Relaxed structures from a DFT study of an N dangling bond (backed by three Ga) near the interface of SiO2 on the polar faces of Al0.25Ga0.75N

They can include metastable forms and reference structures, such as a clean host or a free molecule. Learned potentials proposed many of the starting structures, and made any amorphous part.

A reaction's end (Al20Ga59H7N75O73Si33, charge +1), relaxed in HSE06:
267
Lattice="11.4786 0 0 -0.4415 11.4701 0 0.8757 -0.6175 24.9292" pbc="T T T"
N 2.318 8.838 0.432
N 8.531 7.214 0.506
N 4.626 11.066 0.593
N 9.428 4.179 0.7
N 0.188 6.448 0.719
N 5.434 7.949 0.703
N 6.299 4.983 0.809
N 3.322 5.721 0.767
N 10.772 9.587 0.839
N 7.781 10.356 0.828
N 1.906 0.429 0.861
N 10.388 1.144 0.926
N 7.241 1.934 0.865
N 4.17 2.715 0.925
N 1.062 3.399 0.866
Ga 4.094 9.311 1.245
Ga 3.763 0.871 1.327
Ga 8.1 5.451 1.324
Ga 1.939 7.041 1.289
Ga 10.338 7.734 1.252
Ga 7.239 8.545 1.327
Al 1.074 10.077 1.287
Ga 6.796 0.113 1.363
Ga 9.038 2.41 1.425
Ga 11.188 4.707 1.367
Al 5.029 6.214 1.445
Al 9.494 10.87 1.438
Al 0.608 1.663 1.468
Ga 5.935 3.217 1.481
Ga 2.81 3.973 1.466
N 10.299 7.739 3.218
N 4.123 9.244 3.227
N 1.125 9.999 3.196
N 6.788 0.111 3.299
N 3.748 0.877 3.283
N 0.645 1.656 3.324
N 11.194 4.705 3.3
N 8.069 5.474 3.276
N 5.025 6.243 3.315
N 1.993 7.03 3.265
N 7.178 8.505 3.262
N 9.458 10.809 3.305
N 8.996 2.424 3.356
N 5.931 3.234 3.392
N 2.831 4.01 3.381
Ga 1.97 0.344 3.886
Ga 10.343 1.135 3.94
Al 6.344 4.995 3.943
Al 3.277 5.766 3.936
Ga 0.185 6.498 3.895
Ga 8.541 7.252 3.919
Al 5.444 8.014 3.893
Al 2.4 8.775 3.898
Ga 10.802 9.521 3.871
Ga 7.676 10.299 3.929
Ga 4.59 11.041 3.931
Ga 7.227 1.898 3.973
Ga 4.152 2.674 3.961
Ga 1.05 3.445 3.965
Ga 9.421 4.223 3.953
N 1.958 0.355 5.822
N 6.346 4.988 5.827
N 3.25 5.771 5.825
N 5.435 8.045 5.79
N 2.421 8.755 5.815
N 10.794 9.529 5.811
N 10.338 1.126 5.866
N 7.208 1.856 5.901
N 4.137 2.664 5.889
N 1.014 3.456 5.886
N 9.462 4.228 5.886
N 0.204 6.467 5.857
N 8.543 7.267 5.859
N 7.64 10.327 5.875
N 4.615 11.025 5.884
Al 1.945 6.998 6.436
Al 6.782 0.104 6.491
Ga 3.716 0.856 6.489
Ga 0.635 1.634 6.483
Ga 9 2.409 6.468
Ga 5.917 3.202 6.503
Ga 2.799 3.972 6.468
Al 11.204 4.71 6.469
Ga 8.1 5.48 6.53
Ga 5.03 6.263 6.514
Ga 10.325 7.762 6.474
Ga 7.194 8.526 6.511
Al 4.16 9.271 6.462
Ga 1.074 10.049 6.465
Ga 9.45 10.795 6.458
N 11.201 4.679 8.345
N 1.946 6.973 8.33
N 6.776 0.12 8.381
N 3.688 0.897 8.434
N 0.667 1.587 8.419
N 8.994 2.394 8.38
N 5.883 3.239 8.447
N 2.827 3.93 8.395
N 10.297 7.784 8.413
N 4.195 9.245 8.367
N 1.084 10.107 8.422
N 9.457 10.777 8.387
N 8.053 5.455 8.473
N 5.078 6.258 8.498
N 7.152 8.494 8.466
Al 4.132 2.687 8.946
Ga 2.398 8.773 8.919
Ga 10.327 1.111 8.979
Ga 7.224 1.92 9.029
Ga 1.048 3.4 9.045
Ga 9.433 4.175 9.024
Ga 3.293 5.696 9.036
Ga 0.135 6.474 8.951
Ga 7.676 10.295 9.006
Ga 4.576 11.054 9.031
Al 1.974 0.381 9.058
Al 6.336 4.963 9.142
Ga 8.533 7.251 9.111
Ga 10.797 9.549 9.087
Al 5.439 8.02 9.155
N 4.099 2.735 10.777
N 2.374 8.696 10.846
N 10.314 1.123 10.877
N 9.446 4.112 10.93
N 0.171 6.494 10.872
N 7.71 10.299 10.918
N 2.009 0.396 11.005
N 7.266 1.922 10.974
N 1.004 3.317 10.985
N 3.217 5.732 11.014
N 8.552 7.247 11.046
N 4.543 11.03 11.013
N 6.326 4.938 11.098
N 5.357 8.085 11.14
N 10.845 9.587 11.081
Al 1.891 6.963 11.177
Ga 6.806 0.117 11.515
Ga 3.819 1.011 11.513
Ga 11.209 4.679 11.529
Ga 9.448 10.838 11.545
Al 0.562 1.545 11.56
Al 9.035 2.375 11.551
Ga 5.831 3.087 11.574
Ga 2.761 3.9 11.646
Al 3.956 9.34 11.647
Ga 1.194 10.057 11.581
Ga 8.171 5.412 11.663
Ga 10.347 7.746 11.746
Ga 7.233 8.546 11.675
Ga 4.985 6.223 11.799
O 5.061 1.968 13.023
O 2.668 9.726 13.1
O 11.72 0.949 13.171
O 9.321 2.133 13.24
H 2.816 3.789 13.169
O 6.94 -0.074 13.283
O 11.37 5.142 13.268
H 10.553 7.854 13.265
O 8.682 5.243 13.381
O 7.542 8.915 13.439
O 4.979 6.049 13.625
O 9.09 11.04 13.708
Si 10.303 1.08 13.944
Si 7.509 10.406 14.019
Si 10.067 5.226 14.194
Si 5.181 2.245 14.636
O 3.25 7.675 14.632
Si 2.984 9.255 14.672
O 6.35 3.389 14.78
O 4.375 10.018 14.901
Si 4.126 6.34 14.957
O 3.705 2.68 15.134
O 10.144 3.99 15.227
O 2.991 5.202 15.217
O 10.065 6.534 15.185
O 5.587 0.985 15.548
O 10.62 1.443 15.482
O 6.924 10.462 15.536
O 1.136 3.22 15.678
Si 2.67 3.726 15.797
O 1.847 9.519 15.794
Si 5.375 10.887 15.821
O 7.723 5.557 15.902
Si 11.052 2.935 16.006
Si 7.093 4.044 16.071
O 5.019 6.55 16.336
Si 8.913 6.636 16.293
O 8.587 8.228 16.529
O 10.872 9.61 16.638
O 8.113 2.982 16.736
Si 0.924 9.34 17.129
O 5.904 4.241 17.158
Si 9.426 9.355 17.345
O 4.924 10.512 17.319
O 2.955 3.773 17.366
O 10.601 3.026 17.573
O 8.564 10.705 17.633
Si 5.562 5.738 17.665
O 9.43 6.153 17.753
O 1.037 7.88 17.874
Si 9.046 2.937 18.067
O 1.392 10.464 18.217
O 6.886 6.245 18.509
Si 3.1 4.587 18.725
O 4.357 5.611 18.728
O 9.829 8.881 18.846
O 8.846 1.56 18.869
Si 8.397 5.741 18.926
Si 4.908 10.969 18.857
Si 8.432 0.014 18.951
O 4.434 0.838 19.017
O 1.794 5.507 18.973
O 8.555 4.13 19.066
O 6.857 -0.08 19.196
Si 1.346 7.034 19.244
Si 1.647 -0.429 19.725
O 3.359 3.388 19.771
O 4.419 9.693 19.751
O 2.035 1.134 19.868
Si 3.515 1.799 19.956
O 2.562 7.794 19.986
Si 9.91 9.814 20.173
O 11.165 10.816 20.183
O 8.879 6.439 20.304
O 11.546 6.879 20.251
O 8.626 10.773 20.266
Si 3.244 9.075 20.686
O 2.136 10.252 20.788
Si 10.16 7.107 21.034
O 9.984 8.692 21.315
O 4.249 1.766 21.398
O 5.668 -0.45 22.082
O 3.616 8.599 22.213
Si 5.14 1 22.444
O 10.117 6.48 22.571
H 7.291 1.28 22.689
O 6.519 1.797 22.965
O 6.134 8.578 23.144
O 11.535 4.266 23.297
O 1.555 7.302 23.271
O 10.2 1.924 23.414
O 5.39 3.969 23.436
O 8.86 4.124 23.351
O 2.807 4.652 23.384
O 8.138 -0.569 23.537
O 1.558 0.883 23.506
O 7.439 6.209 23.45
O 4.79 6.465 23.505
Si 2.689 8.385 23.539
O 8.677 8.338 23.579
Ga 5.961 10.295 23.564
O 10.294 10.374 23.593
O 4.138 0.699 23.718
Ga 1.249 5.554 23.699
Si 9.022 6.782 23.708
O 2.04 9.883 23.659
Si 10.262 3.47 23.82
Ga 7.134 4.211 23.802
Ga 11.295 0.595 23.882
Si 4.25 4.989 23.916
Si 6.163 7.217 23.878
Si 2.73 -0.039 24.042
Si 8.834 9.88 23.989
H 11.593 9.054 24.748
H 8.134 1.291 24.775
H 5.06 2.17 24.843
H 1.969 2.775 24.773

A reaction's end (Al20Ga59H7N75O73Si33, charge +1), relaxed in HSE06:
267
Lattice="11.4786 0 0 -0.4415 11.4701 0 0.8757 -0.6175 24.9292" pbc="T T T"
N 8.505 7.157 0.494
N 2.313 8.816 0.46
N 4.624 11.037 0.611
N 9.414 4.141 0.701
N 3.303 5.7 0.741
N 0.171 6.427 0.716
N 5.433 7.91 0.703
N 6.252 4.867 0.762
N 1.894 0.389 0.884
N 10.39 1.107 0.942
N 1.044 3.373 0.86
N 10.77 9.54 0.857
N 7.809 10.281 0.884
N 4.139 2.67 0.97
N 7.244 1.867 1.149
Ga 10.304 7.691 1.24
Ga 4.098 9.268 1.23
Ga 6.802 0.019 1.317
Ga 3.75 0.825 1.327
Ga 11.173 4.686 1.347
Ga 8.038 5.393 1.256
Ga 1.929 7.015 1.279
Ga 7.231 8.473 1.321
Al 1.067 10.039 1.289
Ga 9.069 2.383 1.394
Ga 2.793 3.958 1.435
Al 5.026 6.156 1.388
Al 0.613 1.633 1.464
Ga 5.888 3.174 1.53
Al 9.51 10.827 1.451
N 8.042 5.438 3.247
N 10.283 7.703 3.22
N 4.115 9.212 3.23
N 1.113 9.965 3.208
N 6.784 0.079 3.317
N 3.732 0.841 3.299
N 0.635 1.629 3.328
N 11.177 4.675 3.291
N 5.014 6.207 3.287
N 1.98 6.998 3.265
N 7.168 8.467 3.268
N 9.461 10.775 3.322
N 8.978 2.387 3.369
N 2.812 3.983 3.368
N 5.909 3.2 3.452
Ga 1.957 0.307 3.885
Ga 10.349 1.092 3.934
Ga 9.401 4.216 3.927
Al 6.328 4.981 3.936
Al 3.269 5.736 3.917
Ga 0.175 6.469 3.883
Ga 8.526 7.21 3.905
Al 5.43 7.975 3.877
Al 2.392 8.742 3.893
Ga 10.801 9.476 3.87
Ga 7.683 10.247 3.916
Ga 4.567 11.001 3.924
Ga 7.209 1.86 3.986
Ga 4.109 2.64 3.963
Ga 1.036 3.423 3.954
N 1.945 0.327 5.827
N 6.333 4.962 5.826
N 3.241 5.743 5.817
N 5.423 8.013 5.785
N 2.412 8.727 5.816
N 10.783 9.5 5.815
N 10.323 1.102 5.865
N 7.198 1.828 5.913
N 4.121 2.637 5.896
N 1.003 3.431 5.881
N 9.447 4.197 5.871
N 0.193 6.439 5.853
N 8.532 7.234 5.853
N 7.63 10.298 5.871
N 4.607 10.996 5.886
Al 1.936 6.971 6.427
Al 6.772 0.073 6.491
Ga 3.705 0.827 6.487
Ga 0.629 1.611 6.477
Ga 8.989 2.385 6.467
Ga 5.902 3.178 6.501
Ga 2.787 3.951 6.464
Al 11.195 4.685 6.455
Ga 8.087 5.453 6.524
Ga 5.015 6.237 6.512
Ga 10.313 7.731 6.467
Ga 7.18 8.491 6.502
Al 4.149 9.239 6.458
Ga 1.065 10.018 6.463
Ga 9.441 10.765 6.45
N 11.189 4.654 8.336
N 1.939 6.949 8.326
N 6.769 0.094 8.382
N 3.682 0.872 8.435
N 0.656 1.563 8.415
N 8.985 2.371 8.379
N 5.874 3.215 8.447
N 2.818 3.906 8.394
N 10.285 7.76 8.409
N 4.186 9.22 8.367
N 1.075 10.08 8.423
N 9.446 10.754 8.383
N 8.044 5.43 8.47
N 5.069 6.234 8.499
N 7.143 8.47 8.462
Al 4.124 2.664 8.947
Ga 0.128 6.451 8.938
Ga 2.39 8.747 8.923
Ga 10.317 1.087 8.978
Ga 7.215 1.896 9.03
Ga 1.039 3.377 9.037
Ga 9.424 4.152 9.022
Ga 3.284 5.673 9.037
Ga 7.667 10.27 9.008
Ga 4.57 11.027 9.034
Al 1.965 0.354 9.052
Al 6.327 4.939 9.143
Ga 8.523 7.228 9.106
Ga 10.788 9.525 9.082
Al 5.43 7.996 9.157
N 4.096 2.712 10.781
N 10.308 1.1 10.874
N 9.442 4.091 10.927
N 0.163 6.475 10.858
N 2.367 8.674 10.856
N 7.705 10.279 10.92
N 2.004 0.374 10.997
N 7.264 1.901 10.973
N 0.998 3.295 10.979
N 3.21 5.709 11.017
N 8.541 7.229 11.044
N 4.54 11.01 11.016
N 6.324 4.918 11.099
N 5.352 8.066 11.143
N 10.837 9.568 11.08
Al 1.883 6.94 11.183
Ga 6.803 0.099 11.523
Ga 3.813 0.987 11.505
Ga 11.205 4.659 11.521
Al 0.558 1.522 11.552
Al 9.033 2.354 11.551
Ga 5.83 3.068 11.584
Ga 2.756 3.878 11.648
Ga 1.19 10.039 11.58
Ga 9.44 10.819 11.559
Ga 8.169 5.391 11.667
Ga 10.339 7.723 11.726
Ga 7.225 8.53 11.686
Al 3.95 9.321 11.662
Ga 4.982 6.204 11.804
O 5.087 1.979 13.034
O 2.697 9.718 13.111
O 11.723 0.917 13.16
O 9.335 2.121 13.237
H 2.799 3.76 13.173
O 11.399 5.146 13.249
O 6.948 -0.085 13.289
H 10.539 7.835 13.252
O 8.715 5.235 13.374
O 7.54 8.906 13.448
O 4.991 6.035 13.626
O 9.092 11.028 13.713
Si 10.314 1.066 13.946
Si 7.507 10.396 14.038
Si 10.102 5.226 14.188
Si 5.226 2.264 14.647
O 3.295 7.685 14.642
Si 3.021 9.264 14.694
O 6.403 3.402 14.774
O 4.399 10.042 14.928
Si 4.156 6.343 14.97
O 3.755 2.707 15.149
O 10.196 3.99 15.215
O 3.016 5.213 15.241
O 10.106 6.544 15.163
O 10.654 1.443 15.474
O 5.632 1.007 15.559
O 6.935 10.465 15.558
O 1.184 3.212 15.677
Si 2.711 3.735 15.827
O 1.898 9.53 15.824
O 7.776 5.573 15.892
Si 5.391 10.91 15.863
Si 11.099 2.932 16
Si 7.146 4.059 16.067
O 5.065 6.556 16.334
Si 8.964 6.657 16.284
O 8.657 8.253 16.521
O 8.167 2.998 16.73
O 10.941 9.633 16.66
O 5.954 4.251 17.149
Si 0.988 9.375 17.173
O 2.986 3.777 17.396
Si 9.492 9.374 17.358
O 4.917 10.57 17.36
O 10.655 3.026 17.564
O 8.633 10.725 17.637
Si 5.612 5.745 17.665
O 9.49 6.173 17.736
O 1.103 7.921 17.927
Si 9.102 2.947 18.062
O 1.454 10.52 18.243
O 6.943 6.258 18.489
O 4.411 5.618 18.728
Si 3.153 4.595 18.755
O 8.896 1.576 18.869
Si 8.456 5.763 18.913
O 9.892 8.897 18.858
Si 4.961 10.999 18.916
Si 8.498 0.026 18.963
O 8.631 4.154 19.049
O 1.852 5.525 18.996
O 4.52 0.876 19.14
O 6.928 -0.092 19.187
Si 1.405 7.05 19.287
Si 1.709 -0.389 19.764
O 3.424 3.415 19.815
O 4.476 9.715 19.801
O 2.125 1.159 19.97
O 2.629 7.795 20.033
Si 3.606 1.837 20.086
Si 9.975 9.827 20.188
O 11.22 10.845 20.197
O 8.928 6.474 20.281
O 11.598 6.881 20.283
O 8.691 10.783 20.276
Si 3.292 9.094 20.721
H 7.058 3.608 20.82
O 2.172 10.253 20.815
H 6.373 3.806 21.044
Si 10.2 7.114 21.05
O 10.05 8.704 21.328
O 4.34 1.872 21.527
O 5.836 -0.253 22.098
O 3.658 8.659 22.255
Si 5.253 1.141 22.611
O 10.105 6.454 22.566
O 6.161 8.632 23.198
O 5.37 4.18 23.27
O 11.487 4.269 23.305
O 1.581 7.29 23.26
O 6.421 1.915 23.437
O 10.221 1.9 23.412
O 8.792 4.086 23.411
O 2.774 4.682 23.37
O 7.411 6.246 23.411
O 1.569 0.856 23.533
Ga 6.033 10.371 23.538
O 4.692 6.599 23.561
O 8.733 8.323 23.588
Si 2.72 8.359 23.558
O 8.208 -0.55 23.713
Ga 7.037 3.674 23.719
Ga 1.212 5.555 23.684
Si 8.966 6.736 23.678
O 2.01 9.833 23.703
O 10.345 10.329 23.653
O 4.15 0.6 23.75
Si 10.222 3.446 23.805
Ga 11.301 0.569 23.874
Si 4.22 5.065 23.869
Si 6.164 7.221 23.854
Si 8.88 9.838 24.044
Si 2.733 -0.088 24.053
H 1.949 2.738 24.766
H 11.595 9.021 24.767
H 5.137 2.089 24.887
